Relaxed structures: Pbca HfO2(001) on Pnma LaBO3(101)

1 cell of HfO2(001) on 1 of LaBO3(101), with [100] along [010]; the film is strained by +1.4% and +1.1% in the plane and −0.7% along its normal. The learned potential PET-MAD placed the film on the substrate, for up to three pairs of terminations. DFT then relaxed up to 6 Å on each side of the interface, with the rest of the substrate held and the rest of the film rigid, and the same atoms of each slab alone.

The interface (16 B, 28 Hf, 16 La and 104 O atoms), relaxed in r2SCAN+rVV10:
164
Lattice="5.1083 0 0 0 10.0764 0 0 0 50.4" pbc="T T F"
O 2.606 9.908 6.733
O 5.049 9.9 6.727
B 3.83 0.333 7.071
La 1.274 1.937 7.197
O 0.097 4.09 7.533
O 2.449 4.072 7.56
O 3.836 1.513 7.825
B 1.275 4.732 7.792
La 1.276 8.255 7.846
O 3.832 7.54 8.4
O 1.282 5.943 8.465
La 3.829 5.213 9.223
B 3.832 8.566 9.3
O 1.279 1.774 9.484
O 2.65 9.143 9.71
O 5.015 9.141 9.708
La 3.833 1.369 10.247
B 1.279 2.987 10.157
O 0.093 3.537 10.55
O 2.465 3.531 10.563
O 2.644 6.494 11.378
O 5.018 6.494 11.378
La 1.278 8.622 11.735
B 3.831 7.037 11.807
O 0.091 0.855 12.221
O 2.463 0.855 12.221
La 1.277 4.754 12.521
O 3.831 8.205 12.525
B 1.277 1.437 12.604
O 3.831 4.145 13.215
O 1.277 2.506 13.461
B 3.831 5.214 14.073
La 3.831 1.897 14.156
O 1.277 8.523 14.151
O 2.645 5.797 14.455
O 5.018 5.797 14.455
B 1.277 9.69 14.87
La 3.831 8.074 14.958
O 0.091 0.17 15.29
O 2.463 0.17 15.29
O 2.645 3.136 16.131
O 5.018 3.136 16.131
La 1.277 5.308 16.464
B 3.831 3.692 16.552
O 0.091 7.585 16.967
O 2.463 7.585 16.967
La 1.277 1.408 17.266
O 3.831 4.859 17.271
B 1.277 8.168 17.349
O 3.831 0.799 17.96
O 1.277 9.237 18.207
B 3.831 1.868 18.818
O 1.277 5.177 18.896
La 3.831 8.628 18.901
O 2.645 2.451 19.201
O 5.018 2.451 19.201
B 1.265 6.332 19.627
La 3.838 4.709 19.701
O 0.085 6.922 19.997
O 2.453 6.86 20.11
O 2.636 9.893 20.787
O 4.998 9.743 21.026
La 1.272 1.963 21.244
B 3.813 0.301 21.304
O 0.185 4.456 21.585
O 2.514 4.036 21.792
O 3.848 1.503 21.963
La 1.345 8.072 22.024
B 1.406 4.808 22.096
O 1.59 5.868 22.937
O 4.411 7.358 23.286
O 2.875 9.101 23.546
O 1.441 1.534 23.746
La 3.899 5.12 23.694
O 0.301 3.52 24.093
B 3.83 8.292 24.095
La 3.729 1.113 24.365
B 1.341 2.75 24.416
O 2.427 3.126 25.258
O 4.305 8.563 25.369
O 1.968 7.237 25.944
O 2.299 0.188 26.232
O 4.794 2.112 26.184
O 4.335 5.161 26.155
Hf 0.729 6.234 27.043
Hf 3.095 8.59 27.044
Hf 3.53 3.577 27.13
Hf 0.911 1.075 27.339
O 1.672 4.624 27.702
O 4.865 9.64 27.839
O 4.495 7.279 28.288
O 2.176 2.345 28.374
O 1.959 7.328 28.463
O 4.678 2.29 28.558
O 2.305 9.838 28.849
O 4.157 4.703 28.875
Hf 0.821 3.653 29.484
Hf 0.666 8.633 29.474
Hf 3.268 6.32 29.816
Hf 3.352 1.288 29.863
O 1.437 5.39 30.347
O 0.034 0.309 30.385
O 2.065 2.667 30.888
O 4.523 7.691 30.866
O 1.977 7.766 31.048
O 4.629 2.732 31.072
O 2.657 0.334 31.611
O 3.938 5.375 31.613
Hf 0.767 1.299 32.088
Hf 0.721 6.339 32.088
Hf 3.273 3.629 32.449
Hf 3.325 8.667 32.448
O 1.384 4.59 32.924
O 0.105 9.629 32.924
O 4.562 2.242 33.506
O 2.033 7.281 33.506
O 2.008 2.242 33.618
O 4.588 7.282 33.62
O 3.937 4.589 34.202
O 2.658 9.63 34.2
Hf 0.719 3.626 34.677
Hf 0.77 8.667 34.677
Hf 3.322 1.298 35.035
Hf 3.274 6.337 35.035
O 0.103 0.336 35.511
O 1.383 5.375 35.511
O 2.032 2.685 36.093
O 4.567 7.722 36.093
O 4.585 2.683 36.206
O 2.013 7.722 36.205
O 2.657 0.334 36.786
O 3.938 5.375 36.788
Hf 0.767 1.299 37.263
Hf 0.721 6.339 37.263
Hf 3.273 3.629 37.624
Hf 3.325 8.667 37.623
O 1.384 4.59 38.099
O 0.105 9.629 38.099
O 4.517 2.207 38.654
O 2.081 7.246 38.653
O 1.969 2.265 38.831
O 4.628 7.305 38.832
O 4.021 4.612 39.359
O 2.575 9.654 39.358
Hf 0.712 3.627 39.871
Hf 0.779 8.666 39.871
Hf 3.187 1.309 40.244
Hf 3.413 6.347 40.245
O 4.941 0.221 40.768
O 1.656 5.263 40.767
O 4.494 2.648 41.189
O 2.109 7.688 41.186
O 1.931 2.646 41.407
O 4.673 7.681 41.409
O 2.336 0.32 42.063
O 4.262 5.358 42.066
Hf 0.42 1.237 42.497
Hf 1.073 6.276 42.496
Hf 3.305 3.7 42.659
Hf 3.296 8.739 42.656
O 1.784 4.711 43.447
O 4.813 9.751 43.45
O 4.474 2.515 43.681
O 2.126 7.557 43.68

The strained slab of Pbca HfO2(001) alone (28 Hf and 56 O atoms), relaxed in r2SCAN+rVV10:
84
Lattice="5.1083 0 0 0 10.0764 0 0 0 30.72" pbc="T T F"
O 4.719 2.414 6.541
O 1.902 7.452 6.541
O 2.288 0.222 6.792
O 4.333 5.26 6.792
Hf 0.755 1.218 7.566
Hf 0.758 6.256 7.566
Hf 3.636 3.68 7.715
Hf 2.985 8.719 7.715
O 1.711 4.592 8.155
O 4.911 9.631 8.155
O 2.132 2.273 8.825
O 4.489 7.311 8.825
O 4.679 2.268 9.028
O 1.943 7.307 9.028
O 4.215 4.692 9.457
O 2.406 9.73 9.456
Hf 0.868 3.607 9.98
Hf 0.645 8.646 9.979
Hf 3.342 1.29 10.343
Hf 3.279 6.328 10.343
O 0.042 0.312 10.854
O 1.47 5.351 10.855
O 2.089 2.656 11.389
O 4.533 7.694 11.389
O 4.649 2.717 11.565
O 1.972 7.755 11.565
O 2.669 0.328 12.117
O 3.95 5.369 12.119
Hf 0.78 1.292 12.594
Hf 0.733 6.333 12.593
Hf 3.285 3.623 12.954
Hf 3.337 8.661 12.953
O 1.396 4.584 13.429
O 0.117 9.622 13.429
O 4.575 2.236 14.012
O 2.046 7.274 14.011
O 2.021 2.236 14.124
O 4.6 7.276 14.125
O 3.95 4.583 14.707
O 2.67 9.624 14.705
Hf 0.731 3.62 15.183
Hf 0.783 8.66 15.183
Hf 3.334 1.292 15.541
Hf 3.286 6.33 15.54
O 0.115 0.33 16.017
O 1.395 5.369 16.016
O 2.044 2.678 16.598
O 4.579 7.716 16.599
O 4.598 2.677 16.711
O 2.025 7.716 16.711
O 2.669 0.328 17.292
O 3.95 5.369 17.294
Hf 0.78 1.292 17.769
Hf 0.733 6.333 17.768
Hf 3.285 3.623 18.129
Hf 3.337 8.661 18.128
O 1.396 4.584 18.604
O 0.117 9.622 18.604
O 4.529 2.201 19.16
O 2.093 7.24 19.159
O 1.982 2.259 19.336
O 4.64 7.299 19.338
O 4.033 4.606 19.865
O 2.588 9.647 19.863
Hf 0.724 3.621 20.377
Hf 0.792 8.659 20.376
Hf 3.199 1.303 20.75
Hf 3.425 6.34 20.751
O 4.953 0.215 21.274
O 1.668 5.256 21.273
O 4.506 2.642 21.694
O 2.121 7.682 21.692
O 1.943 2.64 21.912
O 4.685 7.674 21.914
O 2.348 0.314 22.568
O 4.275 5.352 22.572
Hf 0.432 1.23 23.003
Hf 1.085 6.27 23.001
Hf 3.317 3.694 23.165
Hf 3.308 8.733 23.162
O 1.797 4.705 23.953
O 4.825 9.745 23.955
O 4.486 2.509 24.186
O 2.138 7.55 24.186
